Relaxed surfaces of Zn5I2O12 (R-3)

Miller indices refer to the conventional cell with roughly a = 5.1 Å, c = 27.3 Å. A slab's termination, or an adsorbate's site, needn't be the most stable one. Unless it was free, the lattice is the bulk crystal's, which may come from another functional.

A (0001) slab (4 I, 24 O and 10 Zn atoms), relaxed in r2SCAN:
38
Lattice="5.1701 0 0 -2.5851 4.4775 0 0 0 31.1608" pbc="T T F"
O 3.259 0.104 7.715
O 1.045 1.603 7.715
O 3.451 2.771 7.715
Zn 0 0 7.82
I 2.585 1.492 8.811
Zn 0 2.985 8.933
O 1.719 0.153 9.817
O 4.178 1.412 9.817
O 1.858 2.912 9.817
Zn 0 0 11.064
O 0.783 1.596 12.229
O -1.595 3.002 12.229
O 0.812 4.358 12.229
Zn 2.585 1.492 13.247
I 0 2.985 13.178
O -0.817 1.73 14.39
O 1.495 2.905 14.39
O -0.678 4.32 14.39
Zn 0 0 14.953
Zn 0 2.985 16.208
O 3.675 0.08 16.771
O 0.817 1.255 16.771
O 3.263 3.142 16.771
Zn 2.585 1.492 17.914
I 0 0 17.983
O -0.783 1.389 18.932
O 1.773 3.105 18.932
O -0.991 4.461 18.932
Zn 0 2.985 20.097
O 3.312 0.073 21.344
O 0.992 1.573 21.344
O 3.451 2.832 21.344
Zn 0 0 22.228
I 2.585 1.492 22.35
Zn 0 2.985 23.341
O 1.719 0.214 23.446
O 4.125 1.382 23.446
O 1.911 2.881 23.446
